Relaxed structures from a DFT study of interstitial O at the asymmetric 77° grain boundary (9 -5 -4 -3)/(-3 8 -5 -7) in hcp Ru

They can include metastable forms and reference structures, such as a clean host or a free molecule. Learned potentials proposed many of the starting structures, and made any amorphous part.

The boundary with its guests taken out again (Ru202), relaxed in r2SCAN:
202
Lattice="8.3278 0 -0.0013 -1.3171 11.0508 0.0045 2.272 0.3853 30.2092" pbc="T T T"
Ru 3.405 1.722 0.1
Ru -0.765 6.837 0.148
Ru 6.032 10.28 0.408
Ru 3.179 4.334 0.468
Ru 1.633 7.785 0.694
Ru 7.123 1.826 0.771
Ru 5.582 5.266 0.984
Ru 1.418 10.401 1.044
Ru 1.216 2.771 1.319
Ru 5.369 7.879 1.304
Ru 5.135 0.277 1.607
Ru 0.99 5.383 1.633
Ru 4.935 2.88 1.941
Ru -0.55 8.843 1.872
Ru 3.383 6.34 2.179
Ru 0.57 0.384 2.266
Ru 7.353 3.821 2.503
Ru 3.163 8.943 2.513
Ru 7.108 6.451 2.747
Ru 2.974 1.342 2.817
Ru 5.571 9.887 3.007
Ru 2.748 3.956 3.097
Ru 6.689 1.465 3.395
Ru 1.195 7.377 3.358
Ru 5.142 4.856 3.636
Ru 1.021 10.015 3.707
Ru 4.938 7.463 3.904
Ru 0.8 2.37 3.99
Ru 0.605 4.986 4.295
Ru 3.387 10.941 4.285
Ru 7.293 8.48 4.447
Ru 4.564 2.475 4.654
Ru 2.918 6.022 4.82
Ru 7.108 11.089 4.855
Ru 6.956 3.483 5.166
Ru 6.702 6.021 5.244
Ru 2.536 0.922 5.482
Ru 4.977 9.46 5.463
Ru 2.381 3.574 5.65
Ru 0.74 7.064 5.885
Ru 6.376 1.142 5.976
Ru 0.292 9.627 6.22
Ru 4.829 4.557 6.31
Ru 4.401 7.141 6.539
Ru 2.63 8.99 6.588
Ru 0.514 2.085 6.677
Ru 0.267 4.721 7.002
Ru 6.767 6.51 7.527
Ru 6.221 9.057 7.478
Ru 4.67 2.287 7.595
Ru 4.048 10.768 7.682
Ru 2.19 6.614 7.923
Ru 2.756 4.038 7.984
Ru -0.506 10.904 8.244
Ru 0.18 8.271 8.31
Ru 7.121 1.57 8.484
Ru 6.491 4.096 8.48
Ru 4.52 5.827 8.779
Ru 3.904 8.415 8.808
Ru 2.546 1.669 9.039
Ru 1.933 10.151 9.013
Ru 0.557 3.392 9.315
Ru 8.301 5.932 9.449
Ru 6.307 7.747 9.731
Ru 5.643 10.313 9.694
Ru 4.939 0.969 9.945
Ru 4.318 3.507 10.002
Ru 2.355 5.286 10.256
Ru 1.717 7.832 10.296
Ru 8.689 1.096 10.586
Ru -0.279 9.586 10.567
Ru 6.713 2.818 10.813
Ru 6.079 5.356 10.854
Ru 4.111 7.119 11.129
Ru 3.428 9.689 11.167
Ru 2.773 0.389 11.385
Ru 2.125 2.923 11.426
Ru 8.486 4.669 11.705
Ru 7.833 7.246 11.776
Ru 5.843 9.002 12.013
Ru 6.499 0.505 12.06
Ru 4.525 2.252 12.299
Ru 3.883 4.797 12.35
Ru 1.912 6.539 12.601
Ru 1.25 9.116 12.639
Ru 8.253 2.352 12.92
Ru 7.596 10.854 12.888
Ru 6.288 4.097 13.172
Ru 5.633 6.652 13.223
Ru 3.657 8.4 13.467
Ru 2.999 10.96 13.502
Ru 2.338 1.655 13.752
Ru 1.683 4.21 13.806
Ru 8.038 5.958 14.056
Ru 7.381 8.52 14.106
Ru 6.067 1.771 14.4
Ru 5.406 10.266 14.352
Ru 4.095 3.512 14.642
Ru 3.436 6.073 14.691
Ru 1.459 7.822 14.935
Ru 0.8 10.379 14.98
Ru 8.478 1.069 15.23
Ru 7.819 3.626 15.275
Ru 5.842 5.375 15.518
Ru 5.183 7.935 15.567
Ru 3.211 9.677 15.809
Ru 3.872 1.182 15.857
Ru 1.897 2.928 16.103
Ru 1.24 5.49 16.154
Ru 7.595 7.238 16.403
Ru 6.94 9.793 16.458
Ru 6.279 0.488 16.708
Ru 5.621 3.048 16.743
Ru 3.645 4.796 16.986
Ru 2.99 7.351 17.037
Ru 1.683 0.594 17.322
Ru 1.025 9.096 17.289
Ru 8.028 2.332 17.571
Ru 7.366 4.909 17.609
Ru 5.395 6.651 17.859
Ru 4.753 9.196 17.911
Ru 2.779 10.943 18.15
Ru 3.435 2.446 18.196
Ru 1.445 4.202 18.433
Ru 0.792 6.779 18.504
Ru 7.153 8.525 18.784
Ru 6.505 11.059 18.825
Ru 5.85 1.759 19.042
Ru 5.167 4.329 19.08
Ru 3.199 6.092 19.356
Ru 2.565 8.63 19.397
Ru 9.557 1.862 19.642
Ru 0.589 10.352 19.624
Ru 7.561 3.616 19.913
Ru 6.923 6.162 19.953
Ru 4.96 7.941 20.208
Ru 4.339 10.479 20.265
Ru 3.635 1.135 20.515
Ru 2.972 3.701 20.479
Ru 0.977 5.516 20.76
Ru 8.721 8.056 20.894
Ru 7.345 1.297 21.197
Ru 6.732 9.779 21.171
Ru 5.374 3.033 21.402
Ru 4.758 5.621 21.431
Ru 2.787 7.352 21.729
Ru 2.157 9.878 21.725
Ru 9.098 3.177 21.899
Ru 9.784 0.544 21.965
Ru 6.522 7.41 22.225
Ru 7.088 4.834 22.287
Ru 5.23 0.68 22.527
Ru 4.608 9.161 22.614
Ru 3.057 2.391 22.731
Ru 2.511 4.938 22.683
Ru 9.011 6.727 23.207
Ru 8.764 9.363 23.532
Ru 6.648 2.458 23.622
Ru 4.877 4.307 23.67
Ru 4.449 6.891 23.9
Ru 8.986 1.821 23.99
Ru 2.902 10.306 24.233
Ru 8.538 4.384 24.324
Ru 6.897 7.874 24.559
Ru 4.301 1.988 24.747
Ru 6.742 10.526 24.728
Ru 2.576 5.427 24.966
Ru 2.322 7.965 25.043
Ru 2.17 0.359 25.354
Ru 6.36 5.426 25.39
Ru 4.714 8.973 25.556
Ru 1.985 2.968 25.763
Ru 5.891 0.507 25.925
Ru 8.673 6.462 25.915
Ru 8.478 9.078 26.22
Ru 4.34 3.985 26.306
Ru 8.257 1.433 26.503
Ru 4.136 6.592 26.574
Ru 2.589 9.983 26.814
Ru 8.083 4.071 26.851
Ru 6.53 7.492 27.112
Ru 3.707 1.561 27.203
Ru 6.304 10.106 27.392
Ru 2.17 4.997 27.463
Ru 6.115 2.505 27.697
Ru 1.925 7.627 27.706
Ru 8.708 11.064 27.944
Ru 5.895 5.108 28.031
Ru 9.828 2.605 28.337
Ru 4.343 8.568 28.268
Ru 8.288 6.065 28.577
Ru 4.143 11.171 28.602
Ru 3.909 3.569 28.905
Ru 8.062 8.677 28.89
Ru 7.86 1.047 29.166
Ru 3.696 6.182 29.225
Ru 2.155 9.622 29.438
Ru 7.645 3.663 29.515
Ru 6.099 7.114 29.741
Ru 3.246 1.168 29.801
Ru 10.043 4.611 30.062
Ru 5.873 9.726 30.109
